Orthorhombic Hf6Ag5Au from first principles

This crystal was modelled from HfCu (P4/nmm; itself a constructed crystal) by replacing 83.3% of the Cu by Ag in an ordered pattern, then replacing Cu by Au.

The DFT code relaxed the cell in r2SCAN, with the DFT code's soft PAW datasets, plane waves to 500 eV, Gaussian smearing of 0.1 eV. A copy was also relaxed with the hybrid HSE06, PBEsol and the machine-learned potential PET-OMat-S.

Computing times, on virtual CPUs of a shared AMD EPYC server
Method | k-points | One run
r2SCAN | 7×5×7 | 2.3 min on 2 CPUs
PBEsol | 7×5×7 | 2.5 min on 1 CPU
r2SCAN+rVV10 | 7×5×7 | 87 s on 2 CPUs
HSE06 | 7×5×7 | 1.7 min on 16 CPUs
PET-OMat-S | n/a | under 1 s on 1 CPU
One run is the wall time to compute the 12-atom cell from scratch, at fixed geometry with those k-points, plus any analysis of its bands, orbitals and charges, which differs between methods.

HSE06 tends to make a metal's bands too wide and its moments too large, so a GGA is often nearer to measurement. The density of states is a broadened average over interpolated bands, and can be 20% or more from the value at the Fermi level itself.

The crystal is orthorhombic (Cmm2). Its primitive cell in extended XYZ format, in Å:
12
Lattice="-3.4316 -3.4316 0 0 0 -6.5542 6.8639 -3.4324 0" pbc="T T T"
Ag -1.718 -3.429 -2.516
Ag 5.151 -3.435 -2.516
Ag 1.716 -3.432 -2.523
Ag 3.445 -5.161 -4.023
Ag -0.013 -1.703 -4.023
Au 3.432 -1.716 -4.093
Hf -1.703 -3.444 -5.613
Hf 5.136 -3.42 -5.613
Hf 1.716 -3.432 -5.615
Hf 3.436 -5.152 -0.916
Hf 3.432 -1.716 -0.96
Hf -0.004 -1.712 -0.916

At 0 K, r2SCAN finds no imaginary vibration at the zone centre.

Property | r2SCAN | HSE06 | PBEsol | PET-OMat-S
Formation energy (eV/atom) | −0.193 | −0.186 | −0.221 | −0.214
Volume per atom (Å³) | 19.30 | 19.56 | 18.82 | 19.61
Bulk modulus (GPa) | n/a | n/a | 137 | 116
Density of states within 0.4 eV of E_F (states/eV per atom) | 0.48 | 0.42 | 0.50 | n/a
Shear modulus (GPa) | n/a | n/a | 59 | 55
Debye temperature from elasticity (K) | n/a | n/a | 265 | 256

It has no band gap in r2SCAN. It has none in HSE06 either.